Relaxed structures from a DFT study of Cl on O's site next to Li on Ga's site in Ga2O3 (C2/m)

They can include metastable forms and reference structures, such as a clean host or a free molecule. Learned potentials proposed many of the starting structures, and made any amorphous part.

A periodic cell (ClGa67LiO101, charge +1, net moment 2 μB), relaxed in HSE06:
170
Lattice="-3.3664 -4.563 -11.2802 -1.3865 -12.168 5.6401 -10.8923 6.084 -5.6401" pbc="T T T"
Ga -13.571 1.517 -15.266
O -13.112 -4.561 -13.48
O -13.125 -1.509 -13.49
O -13.114 1.521 -13.488
Ga -10.22 -3.039 -12.914
Ga -10.211 -0.007 -12.933
O -9.225 -1.529 -12.632
O -9.271 -4.574 -12.445
Ga -13.482 -6.079 -12.34
Ga -13.468 -3.023 -12.344
Ga -13.455 0.006 -12.325
O -5.354 -4.513 -11.669
O -11.592 -3.029 -11.651
O -11.601 -6.08 -11.642
O -11.557 -0.002 -11.641
O -7.326 -6.088 -11.058
O -13.638 -7.595 -10.919
O -13.648 -4.564 -10.914
O -7.441 -3.039 -10.908
O -13.612 -1.515 -10.915
Ga -11.806 -7.616 -10.262
Li -8.921 -6.083 -10.272
Ga -11.813 -4.547 -10.264
Ga -5.544 -3.041 -10.251
Ga -11.705 -10.654 -10.232
Ga -5.588 -6.085 -10.236
Ga -11.715 -1.514 -10.236
Ga -11.719 1.518 -10.237
O -9.821 -7.684 -10.096
O -9.828 -4.485 -10.096
O -3.661 -6.083 -9.935
O -9.793 -1.521 -9.896
O -9.806 1.518 -9.908
Ga -8.741 -9.165 -9.612
Ga -8.748 -3.009 -9.608
Ga -8.815 0.006 -9.616
O -12.043 -12.17 -9.069
O -12.038 -9.12 -9.08
O -5.85 -7.628 -9.086
O -11.979 -6.082 -9.096
O -5.852 -4.542 -9.083
O -12.046 -3.046 -9.078
O -5.913 -1.525 -9.075
O -12.056 -0.001 -9.073
O -12.03 3.043 -9.086
Cl -8.183 -6.084 -8.146
O -8.354 -12.202 -7.848
O -8.378 -9.153 -7.826
O -8.373 -3.02 -7.824
O -8.329 0.016 -7.846
Ga -5.473 -10.646 -7.303
Ga -11.593 -9.139 -7.302
Ga -5.457 -7.607 -7.3
Ga -11.57 -6.082 -7.308
Ga -5.448 -4.549 -7.299
Ga -11.599 -3.027 -7.301
Ga -5.454 -1.516 -7.303
Ga -11.588 0.004 -7.3
Ga -11.553 3.034 -7.315
O -10.578 -7.614 -7.063
O -10.579 -4.549 -7.061
O -4.485 -12.167 -7.017
O -10.606 -10.657 -7.004
O -4.48 -9.131 -6.997
O -4.483 -6.08 -6.991
O -4.462 -3.03 -6.995
O -10.599 -1.517 -7.005
O -10.573 1.508 -7.025
O -10.573 4.561 -7.038
Ga -8.693 -13.719 -6.683
Ga -8.694 -10.703 -6.687
Ga -2.544 -3.037 -6.701
Ga -8.687 -1.474 -6.685
Ga -8.675 1.531 -6.676
Ga -8.726 -7.725 -6.553
Ga -8.727 -4.444 -6.55
O -6.801 -13.687 -6.009
O -6.814 -10.647 -6.001
O -12.933 -9.126 -6.015
O -6.812 -7.619 -5.991
O -12.916 -6.081 -6.025
O -6.806 -4.542 -5.988
O -6.798 -1.523 -5.995
O -6.794 1.52 -5.99
O -8.858 -12.174 -5.274
O -8.86 -6.076 -5.299
O -2.711 -4.557 -5.275
O -2.696 -1.516 -5.303
O -8.837 -0.007 -5.266
O -8.84 3.037 -5.264
O -8.864 -9.151 -5.238
O -8.855 -3.012 -5.232
Ga -6.974 -12.172 -4.59
Ga -6.952 -9.135 -4.568
Ga -13.092 -7.608 -4.607
Ga -6.946 -6.079 -4.582
Ga -6.937 -3.029 -4.579
Ga -6.951 0.006 -4.595
Ga -6.958 3.037 -4.578
O -5.031 -15.204 -4.279
O -5.066 -12.163 -4.269
O -5.054 -9.113 -4.258
O -11.168 -7.608 -4.307
O -5.046 -6.079 -4.263
O -11.171 -4.563 -4.304
O -5.046 -3.044 -4.258
O -11.192 -1.516 -4.265
O -5.052 -0.001 -4.267
O -11.161 1.508 -4.277
Ga -4.082 -13.679 -3.976
Ga -4.093 -10.641 -3.971
Ga -4.054 -7.598 -3.975
Ga -10.202 -6.086 -3.974
Ga -4.051 -4.561 -3.979
Ga -10.225 -3.034 -3.953
Ga -4.051 -1.52 -4.032
Ga -10.188 -0.005 -3.977
Ga -10.208 3.047 -3.988
Ga -10.219 -9.135 -3.945
O -7.298 -10.649 -3.425
O -7.307 -7.595 -3.432
O -7.281 -4.548 -3.418
O -7.262 -1.515 -3.409
O -7.278 1.504 -3.41
O -3.607 -1.525 -2.274
O -3.584 -13.68 -2.217
O -3.594 -10.644 -2.209
O -9.721 -9.121 -2.192
O -3.599 -7.599 -2.202
O -9.729 -6.086 -2.212
O -3.639 -4.544 -2.195
O -9.736 -3.037 -2.196
O -3.642 1.488 -2.199
Ga -6.839 -7.605 -1.656
Ga -6.838 -10.648 -1.65
Ga -6.848 -4.572 -1.638
Ga -6.884 -1.522 -1.635
O -5.848 -12.168 -1.367
O -5.85 -9.125 -1.373
O -5.854 -6.083 -1.359
O -11.973 -4.552 -1.399
O -5.903 -3.034 -1.174
Ga -3.927 -12.165 -1.056
Ga -10.085 -4.574 -1.055
Ga -3.937 -9.122 -1.047
Ga -10.062 -7.602 -1.032
Ga -3.935 -6.077 -1.042
Ga -3.864 -3.008 -1.043
Ga -3.866 -0.046 -1.044
O -2.042 -9.131 -0.368
O -8.178 -7.602 -0.355
O -2.041 -6.095 -0.369
O -8.215 -4.572 -0.37
O -1.984 -3.099 -0.387
O -4.094 -10.655 0.36
O -4.098 -7.612 0.363
O -10.236 -6.087 0.365
O -4.071 -4.573 0.369
Ga -2.204 -10.648 1.034
Ga -2.215 -7.603 1.047
Ga -2.172 -4.57 1.028
O -6.432 -9.139 1.369
O -6.419 -6.089 1.38
Ga -5.44 -10.656 1.655
Ga -5.446 -7.622 1.655
O -2.518 -12.171 2.186
O -2.542 -9.134 2.197
O -2.554 -6.083 2.201
Ga -2.052 -12.168 3.961
Ga -2.098 -9.129 3.975

A periodic cell (ClGa67LiO101, net moment 1 μB), relaxed in HSE06:
170
Lattice="-3.3664 -4.563 -11.2802 -1.3865 -12.168 5.6401 -10.8923 6.084 -5.6401" pbc="T T T"
Ga -13.569 1.515 -15.267
O -13.12 -4.558 -13.486
O -13.135 -1.512 -13.492
O -13.129 1.513 -13.484
Ga -10.218 -3.038 -12.92
Ga -10.211 -0.007 -12.939
O -9.223 -1.527 -12.636
O -9.259 -4.564 -12.469
Ga -13.451 -6.088 -12.332
Ga -13.469 -3.028 -12.343
Ga -13.462 0.001 -12.322
O -11.582 -6.053 -11.657
O -5.352 -4.509 -11.667
O -11.587 -3.023 -11.654
O -11.558 -0.006 -11.645
O -7.35 -6.084 -11.058
O -13.584 -7.597 -10.918
O -13.647 -4.551 -10.922
O -7.435 -3.034 -10.909
O -13.615 -1.514 -10.913
Ga -11.809 -4.56 -10.266
Ga -5.529 -3.038 -10.253
Ga -11.71 -10.652 -10.231
Ga -11.703 -7.628 -10.213
Li -8.967 -6.179 -10.238
Ga -5.604 -6.087 -10.244
Ga -11.71 -1.519 -10.243
Ga -11.72 1.516 -10.24
O -9.818 -4.504 -10.086
O -9.89 -7.676 -9.969
O -3.669 -6.081 -9.934
O -9.786 -1.529 -9.902
O -9.806 1.513 -9.911
Ga -8.848 -9.079 -9.621
Ga -8.743 -3.021 -9.613
Ga -8.811 0.001 -9.624
O -12.057 -12.179 -9.07
O -12.124 -9.158 -9.063
O -5.854 -7.622 -9.083
O -12.056 -6.057 -9.082
O -5.844 -4.536 -9.088
O -12.041 -3.046 -9.084
O -5.905 -1.521 -9.079
O -12.05 -0.006 -9.078
O -12.032 3.041 -9.089
Cl -8.151 -6.069 -8.121
O -8.336 0.017 -7.851
O -8.347 -12.206 -7.848
O -8.369 -9.166 -7.826
O -8.372 -3.018 -7.828
Ga -5.46 -10.652 -7.3
Ga -11.599 -9.143 -7.314
Ga -5.467 -7.609 -7.298
Ga -11.571 -6.086 -7.321
Ga -5.45 -4.548 -7.3
Ga -11.597 -3.032 -7.306
Ga -5.449 -1.514 -7.305
Ga -11.599 0.002 -7.301
Ga -11.578 3.033 -7.312
O -10.576 -4.552 -7.067
O -4.466 -12.171 -7.013
O -10.606 -10.659 -7.002
O -4.484 -9.129 -6.996
O -10.602 -7.618 -7.011
O -4.491 -6.082 -6.988
O -4.46 -3.03 -7.006
O -10.603 -1.516 -7.01
O -10.588 1.51 -7.029
O -10.586 4.553 -7.035
Ga -8.689 -13.717 -6.682
Ga -8.686 -10.698 -6.702
Ga -2.543 -3.039 -6.701
Ga -8.688 -1.475 -6.689
Ga -8.688 1.53 -6.677
Ga -8.732 -7.739 -6.578
Ga -8.721 -4.448 -6.55
O -6.789 -13.686 -6.011
O -6.801 -10.656 -5.997
O -12.937 -9.132 -6.012
O -6.812 -7.625 -5.983
O -12.916 -6.076 -6.023
O -6.8 -4.532 -5.983
O -6.798 -1.516 -6.005
O -6.796 1.519 -5.994
O -8.85 -12.175 -5.277
O -8.86 -6.078 -5.299
O -2.714 -4.562 -5.275
O -2.694 -1.512 -5.301
O -8.848 0 -5.276
O -8.851 3.03 -5.266
O -8.86 -9.154 -5.233
O -8.855 -3.009 -5.24
Ga -6.957 -12.173 -4.594
Ga -6.952 -9.133 -4.569
Ga -13.092 -7.608 -4.608
Ga -6.954 -6.079 -4.58
Ga -6.933 -3.028 -4.568
Ga -6.953 0.008 -4.602
Ga -6.96 3.039 -4.583
O -5.011 -15.194 -4.281
O -5.044 -12.171 -4.268
O -5.051 -9.113 -4.254
O -11.174 -7.611 -4.289
O -5.049 -6.077 -4.261
O -11.165 -4.562 -4.308
O -5.034 -3.038 -4.287
O -11.189 -1.519 -4.271
O -5.05 0.002 -4.264
O -11.18 1.509 -4.281
Ga -4.03 -13.68 -3.984
Ga -4.083 -10.642 -3.97
Ga -4.055 -7.594 -3.97
Ga -10.2 -6.089 -3.978
Ga -4.053 -4.558 -3.972
Ga -10.218 -3.034 -3.956
Ga -4.046 -1.516 -4.022
Ga -10.198 0 -3.981
Ga -10.223 3.045 -3.991
Ga -10.22 -9.138 -3.95
O -7.287 -10.653 -3.426
O -7.308 -7.598 -3.429
O -7.296 -4.556 -3.427
O -7.283 -1.5 -3.429
O -7.281 1.508 -3.417
O -3.561 -1.513 -2.278
O -3.587 -13.68 -2.21
O -3.604 -10.636 -2.204
O -9.728 -9.127 -2.193
O -3.6 -7.594 -2.196
O -9.739 -6.094 -2.214
O -3.601 -4.554 -2.201
O -9.726 -3.04 -2.203
O -3.633 1.493 -2.198
Ga -6.844 -7.597 -1.652
Ga -6.864 -1.522 -1.651
Ga -6.836 -10.645 -1.649
Ga -6.833 -4.552 -1.641
O -5.846 -12.164 -1.363
O -5.854 -9.12 -1.37
O -5.852 -6.08 -1.367
O -11.96 -4.554 -1.396
O -5.845 -3.022 -1.399
Ga -3.924 -12.163 -1.054
Ga -3.903 -3.009 -1.051
Ga -3.941 -9.115 -1.042
Ga -10.071 -7.604 -1.034
Ga -3.943 -6.064 -1.029
Ga -10.06 -4.571 -1.047
Ga -3.871 -0.048 -1.044
O -2.04 -9.131 -0.371
O -8.185 -7.617 -0.357
O -2.045 -6.099 -0.364
O -8.208 -4.604 -0.386
O -2.004 -3.094 -0.381
O -4.094 -10.65 0.365
O -4.099 -7.616 0.367
O -10.243 -6.103 0.358
O -4.099 -4.572 0.375
Ga -2.199 -10.649 1.03
Ga -2.213 -7.604 1.047
Ga -2.21 -4.568 1.034
O -6.432 -9.131 1.372
O -6.439 -6.091 1.388
Ga -5.441 -10.648 1.659
Ga -5.45 -7.602 1.657
O -2.511 -12.167 2.187
O -2.53 -9.136 2.198
O -2.541 -6.092 2.206
Ga -2.048 -12.167 3.963
Ga -2.081 -9.131 3.976

A periodic cell (ClGa67LiO101, charge -1), relaxed in HSE06:
170
Lattice="-3.3664 -4.563 -11.2802 -1.3865 -12.168 5.6401 -10.8923 6.084 -5.6401" pbc="T T T"
Ga -13.587 1.519 -15.27
O -13.112 -4.56 -13.493
O -13.148 -1.507 -13.498
O -13.141 1.514 -13.488
Ga -10.204 -3.053 -12.927
Ga -10.212 -0.01 -12.938
O -9.205 -4.571 -12.694
O -9.219 -1.526 -12.648
Ga -13.427 -6.081 -12.321
Ga -13.443 -3.034 -12.337
Ga -13.466 0 -12.324
O -11.568 -6.08 -11.668
O -5.371 -4.513 -11.661
O -11.582 -2.991 -11.676
O -11.562 0.008 -11.651
O -7.377 -6.084 -11.056
O -13.591 -7.611 -10.922
O -13.595 -4.552 -10.922
O -7.461 -3.033 -10.906
O -13.619 -1.499 -10.92
Ga -5.625 -6.083 -10.251
Ga -11.714 -10.648 -10.231
Ga -11.704 -7.614 -10.212
Li -9.027 -6.087 -10.197
Ga -11.704 -4.556 -10.217
Ga -5.564 -3.037 -10.25
Ga -11.713 -1.524 -10.242
Ga -11.718 1.514 -10.245
O -9.89 -7.662 -9.966
O -9.89 -4.512 -9.97
O -3.682 -6.08 -9.939
O -9.805 -1.529 -9.898
O -9.802 1.503 -9.912
Ga -8.853 -9.065 -9.618
Ga -8.849 -3.111 -9.628
Ga -8.811 -0.022 -9.628
O -12.057 -12.176 -9.071
O -12.123 -9.158 -9.064
O -5.85 -7.626 -9.082
O -12.127 -6.084 -9.068
O -5.852 -4.539 -9.085
O -12.126 -3.012 -9.067
O -5.893 -1.511 -9.079
O -12.063 0.002 -9.08
O -12.028 3.038 -9.094
Cl -8.125 -6.09 -8.094
O -8.337 0.021 -7.856
O -8.347 -12.205 -7.843
O -8.37 -9.168 -7.822
O -8.367 -3.011 -7.832
Ga -5.444 -13.692 -7.299
Ga -5.446 -10.655 -7.297
Ga -11.598 -9.142 -7.316
Ga -5.46 -7.614 -7.295
Ga -11.574 -6.086 -7.333
Ga -5.463 -4.55 -7.298
Ga -11.603 -3.031 -7.317
Ga -5.451 -1.513 -7.304
Ga -11.602 0.001 -7.306
Ga -11.588 3.034 -7.313
O -4.454 -12.173 -7.009
O -10.607 -10.66 -7.002
O -4.469 -9.131 -6.994
O -10.602 -7.619 -7.008
O -4.498 -6.08 -6.987
O -10.603 -4.553 -7.01
O -4.469 -3.033 -7.002
O -10.607 -1.515 -7.009
O -10.594 1.512 -7.031
O -10.598 4.556 -7.036
Ga -8.693 -13.725 -6.669
Ga -8.685 -10.7 -6.697
Ga -2.552 -3.042 -6.697
Ga -8.684 -1.482 -6.708
Ga -8.691 1.528 -6.68
Ga -8.73 -7.739 -6.57
Ga -8.731 -4.438 -6.578
O -6.787 -13.679 -6.006
O -6.792 -10.656 -5.997
O -12.938 -9.133 -6.016
O -6.798 -7.64 -5.971
O -12.919 -6.083 -6.019
O -6.804 -4.533 -5.977
O -6.8 -1.512 -6.009
O -6.799 1.524 -6.002
O -8.845 -12.172 -5.276
O -8.858 -6.088 -5.292
O -2.72 -4.556 -5.275
O -2.699 -1.516 -5.299
O -8.849 0.003 -5.285
O -8.861 3.036 -5.272
O -8.856 -9.159 -5.23
O -8.86 -3.016 -5.242
Ga -6.943 -12.169 -4.595
Ga -6.932 -9.136 -4.569
Ga -13.093 -7.607 -4.611
Ga -6.956 -6.081 -4.579
Ga -6.944 -3.031 -4.572
Ga -6.956 0.006 -4.594
Ga -6.965 3.039 -4.584
O -5.029 -15.191 -4.28
O -5.024 -12.159 -4.269
O -11.175 -7.617 -4.288
O -5.048 -6.078 -4.256
O -11.172 -4.566 -4.285
O -5.04 -3.036 -4.283
O -11.187 -1.519 -4.272
O -5.044 0.006 -4.295
O -11.18 1.507 -4.286
O -5.027 -9.123 -4.249
Ga -4.034 -13.682 -3.985
Ga -4.029 -10.642 -3.975
Ga -10.22 -9.147 -3.952
Ga -4.046 -7.594 -3.966
Ga -10.202 -6.093 -3.978
Ga -4.056 -4.555 -3.968
Ga -10.217 -3.037 -3.956
Ga -4.049 -1.513 -4.013
Ga -10.193 -0.001 -3.985
Ga -10.232 3.048 -3.994
O -7.28 -10.65 -3.427
O -7.298 -7.604 -3.425
O -7.301 -4.562 -3.426
O -7.304 -1.513 -3.444
O -7.298 1.519 -3.431
O -3.532 -1.521 -2.279
O -3.602 -13.688 -2.207
O -3.605 -10.636 -2.194
O -9.735 -9.126 -2.194
O -3.613 -7.587 -2.187
O -9.744 -6.097 -2.211
O -3.603 -4.553 -2.197
O -9.734 -3.044 -2.202
O -3.596 1.506 -2.203
Ga -6.851 -1.517 -1.662
Ga -6.833 -10.645 -1.649
Ga -6.844 -7.598 -1.647
Ga -6.841 -4.551 -1.64
O -5.844 -12.164 -1.37
O -5.854 -9.119 -1.364
O -5.858 -6.079 -1.361
O -11.971 -4.561 -1.391
O -5.844 -3.03 -1.415
Ga -3.923 -12.166 -1.053
Ga -3.939 -9.115 -1.038
Ga -10.082 -7.604 -1.032
Ga -3.948 -6.06 -1.023
Ga -10.068 -4.57 -1.045
Ga -3.915 -3.001 -1.047
Ga -3.91 -0.042 -1.048
O -2.043 -9.126 -0.364
O -8.19 -7.617 -0.357
O -2.046 -6.097 -0.364
O -8.212 -4.612 -0.385
O -2.011 -3.093 -0.378
O -4.094 -10.648 0.369
O -4.101 -7.612 0.375
O -10.253 -6.106 0.361
O -4.101 -4.575 0.38
Ga -2.2 -10.649 1.032
Ga -2.211 -7.605 1.048
Ga -2.21 -4.569 1.034
O -6.433 -9.129 1.372
O -6.439 -6.086 1.392
Ga -5.442 -10.647 1.667
Ga -5.453 -7.599 1.665
O -2.514 -12.169 2.186
O -2.525 -9.133 2.203
O -2.534 -6.093 2.21
Ga -2.072 -12.167 3.967

A periodic cell (ClGa67LiO101, charge +1, net moment 2 μB), relaxed in DD-r2SCAN (26.5% exact exchange):
170
Lattice="-3.3153 -4.5262 -11.2031 -1.3831 -12.0698 5.6015 -10.7797 6.0349 -5.6015" pbc="T T T"
Ga -13.411 1.504 -15.162
O -12.953 -4.525 -13.384
O -12.966 -1.499 -13.397
O -12.959 1.508 -13.396
Ga -10.096 -3.025 -12.828
Ga -10.096 -0.011 -12.844
O -9.114 -1.519 -12.548
O -9.146 -4.543 -12.393
Ga -13.329 -6.029 -12.253
Ga -13.314 -3 -12.257
Ga -13.303 0.005 -12.24
O -5.286 -4.477 -11.586
O -11.449 -3.017 -11.559
O -11.424 -0.006 -11.557
O -11.456 -6.031 -11.549
O -7.244 -6.04 -10.986
O -13.498 -7.531 -10.848
O -13.509 -4.53 -10.843
O -7.359 -3.016 -10.838
O -13.464 -1.507 -10.845
Ga -11.575 -10.566 -10.162
Ga -11.692 -7.554 -10.185
Li -8.834 -6.033 -10.235
Ga -5.523 -6.037 -10.168
Ga -11.701 -4.511 -10.185
Ga -5.476 -3.021 -10.185
Ga -11.585 -1.504 -10.165
Ga -11.593 1.506 -10.167
O -9.717 -7.627 -9.965
O -9.725 -4.443 -9.963
O -3.612 -6.033 -9.865
O -9.683 -1.511 -9.821
O -9.699 1.507 -9.838
Ga -8.616 -9.105 -9.529
Ga -8.623 -2.97 -9.526
Ga -8.712 0.009 -9.547
O -11.92 -12.07 -9.007
O -11.927 -9.049 -9.015
O -5.784 -7.568 -9.023
O -11.866 -6.033 -9.027
O -5.787 -4.505 -9.02
O -11.936 -3.019 -9.012
O -5.855 -1.517 -9.013
O -11.932 -0.002 -9.01
O -11.908 3.019 -9.024
Cl -8.1 -6.035 -8.104
O -8.254 -12.102 -7.793
O -8.27 -9.082 -7.76
O -8.264 -2.992 -7.758
O -8.232 0.017 -7.791
Ga -5.405 -13.582 -7.255
Ga -5.415 -10.559 -7.253
Ga -11.479 -9.068 -7.252
Ga -11.454 -6.033 -7.253
Ga -5.397 -1.504 -7.253
Ga -11.44 3.012 -7.264
Ga -5.396 -7.547 -7.249
Ga -5.387 -4.512 -7.249
Ga -11.485 -3 -7.25
Ga -11.472 0.006 -7.249
O -4.428 -12.068 -6.973
O -10.492 -10.572 -6.958
O -4.422 -9.058 -6.951
O -10.466 -7.555 -7.02
O -10.467 -4.51 -7.02
O -4.405 -3.005 -6.95
O -10.486 -1.504 -6.958
O -10.461 1.499 -6.979
O -10.46 4.526 -6.992
O -4.425 -6.032 -6.945
Ga -2.506 -3.013 -6.654
Ga -8.598 -13.609 -6.638
Ga -8.6 -10.618 -6.633
Ga -8.593 -1.459 -6.631
Ga -8.582 1.521 -6.628
Ga -8.632 -7.66 -6.506
Ga -8.632 -4.41 -6.504
O -6.725 -13.576 -5.963
O -6.736 -10.562 -5.952
O -12.799 -9.053 -5.969
O -12.782 -6.031 -5.978
O -6.736 -7.555 -5.947
O -6.729 -4.508 -5.945
O -6.721 -1.509 -5.95
O -6.718 1.509 -5.945
O -8.772 -6.027 -5.269
O -2.663 -1.503 -5.271
O -8.77 -12.077 -5.239
O -8.775 -9.079 -5.202
O -2.678 -4.522 -5.243
O -8.767 -2.987 -5.198
O -8.749 -0.004 -5.234
O -8.751 3.016 -5.232
Ga -6.905 -12.076 -4.557
Ga -12.963 -7.545 -4.573
Ga -6.873 -6.03 -4.552
Ga -6.879 0.007 -4.562
Ga -6.883 -9.062 -4.535
Ga -6.867 -3.003 -4.547
Ga -6.887 3.013 -4.546
O -11.057 -7.544 -4.274
O -11.059 -4.525 -4.271
O -4.978 -15.082 -4.247
O -5.017 -12.066 -4.236
O -5.003 -9.037 -4.226
O -4.991 -6.031 -4.232
O -4.993 -3.02 -4.229
O -11.082 -1.501 -4.229
O -4.997 -0.002 -4.238
O -11.05 1.496 -4.243
Ga -4.001 -4.525 -3.951
Ga -4.001 -1.509 -4.004
Ga -10.101 3.023 -3.959
Ga -4.036 -13.569 -3.946
Ga -4.05 -10.556 -3.942
Ga -10.112 -9.06 -3.915
Ga -4.002 -7.537 -3.948
Ga -10.092 -6.035 -3.945
Ga -10.116 -3.008 -3.922
Ga -10.078 -0.005 -3.946
O -7.232 -10.565 -3.4
O -7.242 -7.533 -3.409
O -7.217 -4.514 -3.397
O -7.207 -1.502 -3.392
O -7.215 1.495 -3.388
O -3.543 -1.513 -2.264
O -3.537 -13.57 -2.202
O -3.55 -10.558 -2.195
O -9.617 -9.046 -2.175
O -3.553 -7.539 -2.186
O -9.622 -6.035 -2.195
O -3.585 -4.512 -2.183
O -9.63 -3.012 -2.178
O -3.588 1.479 -2.186
Ga -6.776 -10.562 -1.637
Ga -6.778 -7.541 -1.646
Ga -6.776 -4.526 -1.631
Ga -6.811 -1.509 -1.634
O -5.789 -12.07 -1.362
O -5.792 -9.05 -1.367
O -5.795 -6.032 -1.353
O -11.856 -4.515 -1.393
O -5.831 -3.005 -1.2
Ga -3.888 -12.067 -1.047
Ga -3.898 -9.048 -1.038
Ga -9.964 -7.539 -1.022
Ga -3.895 -6.028 -1.036
Ga -9.984 -4.536 -1.046
Ga -3.837 -2.983 -1.044
Ga -3.839 -0.048 -1.046
O -2.021 -9.056 -0.359
O -2.019 -6.046 -0.361
O -8.124 -4.524 -0.356
O -1.967 -3.073 -0.38
O -8.096 -7.537 -0.347
O -4.059 -10.568 0.353
O -4.064 -7.55 0.358
O -10.14 -6.033 0.358
O -4.039 -4.534 0.362
Ga -2.187 -10.56 1.028
Ga -2.198 -7.54 1.041
Ga -2.153 -4.53 1.018
O -6.377 -9.066 1.363
O -6.359 -6.038 1.378
Ga -5.386 -10.57 1.645
Ga -5.393 -7.563 1.646
O -2.505 -12.07 2.171
O -2.531 -9.059 2.183
O -2.546 -6.031 2.187
Ga -2.049 -12.069 3.934

A periodic cell (ClGa67LiO101, net moment 1 μB), relaxed in DD-r2SCAN (26.5% exact exchange):
170
Lattice="-3.3153 -4.5262 -11.2031 -1.3831 -12.0698 5.6015 -10.7797 6.0349 -5.6015" pbc="T T T"
Ga -13.409 1.504 -15.16
O -12.963 -4.521 -13.39
O -12.978 -1.501 -13.398
O -12.974 1.501 -13.391
Ga -10.096 -3.02 -12.834
Ga -10.097 -0.007 -12.85
O -9.111 -1.514 -12.551
O -9.136 -4.529 -12.414
Ga -13.316 -3.004 -12.256
Ga -13.301 -6.038 -12.245
Ga -13.311 0.001 -12.236
O -11.444 -5.997 -11.567
O -5.283 -4.473 -11.582
O -11.446 -3.008 -11.563
O -11.425 -0.008 -11.56
O -7.266 -6.034 -10.982
O -13.441 -7.532 -10.847
O -13.508 -4.514 -10.85
O -7.351 -3.011 -10.837
O -13.467 -1.505 -10.842
Ga -11.583 -10.563 -10.161
Li -8.871 -6.131 -10.179
Ga -5.536 -6.036 -10.173
Ga -11.696 -4.523 -10.188
Ga -5.46 -3.014 -10.185
Ga -11.581 -1.508 -10.171
Ga -11.594 1.504 -10.17
Ga -11.581 -7.564 -10.144
O -9.715 -4.465 -9.959
O -9.784 -7.615 -9.892
O -3.62 -6.03 -9.862
O -9.676 -1.518 -9.826
O -9.699 1.501 -9.84
Ga -8.738 -9.003 -9.552
Ga -8.707 0.003 -9.555
Ga -8.622 -2.984 -9.531
O -11.935 -12.078 -9.007
O -12.004 -9.082 -9.001
O -5.786 -7.561 -9.018
O -11.941 -6.008 -9.016
O -5.777 -4.497 -9.022
O -11.929 -3.019 -9.017
O -5.847 -1.512 -9.015
O -11.927 -0.007 -9.014
O -11.911 3.016 -9.026
Cl -8.061 -6.018 -8.072
O -8.247 -12.104 -7.793
O -8.266 -9.091 -7.77
O -8.264 -2.99 -7.762
O -8.237 0.018 -7.795
Ga -11.483 -9.069 -7.265
Ga -11.455 -6.036 -7.269
Ga -11.483 -3.005 -7.254
Ga -5.392 -1.501 -7.254
Ga -11.462 3.01 -7.261
Ga -5.402 -10.566 -7.249
Ga -5.406 -7.548 -7.245
Ga -5.389 -4.511 -7.247
Ga -11.482 0.003 -7.249
O -4.411 -12.073 -6.966
O -10.492 -10.572 -6.956
O -10.49 -7.557 -6.962
O -10.463 -4.513 -7.024
O -4.403 -3.004 -6.957
O -10.489 -1.504 -6.962
O -10.474 1.499 -6.983
O -10.473 4.518 -6.989
O -4.426 -9.055 -6.948
O -4.433 -6.033 -6.94
Ga -8.592 -10.61 -6.652
Ga -2.506 -3.014 -6.653
Ga -8.594 -13.605 -6.637
Ga -8.593 -1.46 -6.634
Ga -8.593 1.52 -6.629
Ga -8.638 -7.674 -6.534
Ga -8.627 -4.413 -6.502
O -6.714 -13.575 -5.964
O -12.802 -9.059 -5.967
O -12.782 -6.026 -5.976
O -6.721 -1.501 -5.957
O -6.725 -10.569 -5.95
O -6.736 -7.562 -5.939
O -6.723 -4.496 -5.937
O -6.72 1.509 -5.948
O -8.77 -6.028 -5.266
O -2.662 -1.5 -5.266
O -8.761 -12.077 -5.242
O -8.771 -9.081 -5.2
O -2.682 -4.526 -5.24
O -8.766 -2.983 -5.204
O -8.758 0.002 -5.241
O -8.762 3.008 -5.233
Ga -6.888 -12.076 -4.561
Ga -12.963 -7.546 -4.575
Ga -6.88 0.009 -4.566
Ga -6.889 3.017 -4.55
Ga -6.883 -9.06 -4.537
Ga -6.881 -6.03 -4.548
Ga -6.863 -3.002 -4.535
O -11.064 -7.549 -4.256
O -11.054 -4.524 -4.276
O -4.982 -3.014 -4.251
O -4.958 -15.07 -4.248
O -4.994 -12.074 -4.234
O -5 -9.037 -4.221
O -4.995 -6.029 -4.228
O -11.078 -1.505 -4.237
O -4.995 0.004 -4.233
O -11.068 1.497 -4.247
Ga -3.981 -13.568 -3.954
Ga -3.996 -1.503 -3.991
Ga -10.089 0 -3.95
Ga -10.115 3.022 -3.962
Ga -4.04 -10.555 -3.94
Ga -10.113 -9.064 -3.921
Ga -4.004 -7.533 -3.941
Ga -10.093 -6.039 -3.949
Ga -4.003 -4.521 -3.942
Ga -10.11 -3.008 -3.925
O -7.221 -10.567 -3.4
O -7.243 -7.536 -3.405
O -7.23 -4.519 -3.402
O -7.22 -1.488 -3.405
O -7.217 1.499 -3.393
O -3.509 -1.504 -2.261
O -3.541 -13.568 -2.192
O -3.56 -10.549 -2.188
O -9.624 -9.052 -2.178
O -3.554 -7.533 -2.18
O -9.636 -6.044 -2.198
O -3.554 -4.519 -2.184
O -9.622 -3.014 -2.185
O -3.58 1.485 -2.184
Ga -6.775 -10.558 -1.636
Ga -6.782 -7.535 -1.641
Ga -6.77 -4.514 -1.628
Ga -6.795 -1.505 -1.642
O -5.788 -12.066 -1.357
O -5.796 -9.045 -1.362
O -5.793 -6.03 -1.359
O -11.845 -4.517 -1.388
O -5.785 -2.997 -1.39
Ga -3.885 -12.064 -1.045
Ga -3.901 -9.041 -1.033
Ga -9.974 -7.542 -1.025
Ga -3.903 -6.016 -1.02
Ga -9.964 -4.534 -1.038
Ga -3.863 -2.986 -1.041
Ga -3.843 -0.048 -1.04
O -2.019 -9.056 -0.362
O -2.022 -6.049 -0.356
O -8.128 -4.564 -0.378
O -1.982 -3.068 -0.372
O -8.105 -7.553 -0.35
O -4.059 -10.563 0.359
O -4.064 -7.553 0.363
O -10.15 -6.052 0.352
O -4.062 -4.535 0.37
Ga -2.182 -10.562 1.025
Ga -2.196 -7.541 1.041
Ga -2.19 -4.53 1.028
O -6.376 -9.056 1.367
O -6.381 -6.038 1.383
Ga -5.397 -7.538 1.648
Ga -5.387 -10.56 1.65
O -2.499 -12.067 2.173
O -2.518 -9.061 2.185
O -2.529 -6.042 2.193
Ga -2.045 -12.068 3.937
Ga -2.075 -9.057 3.95
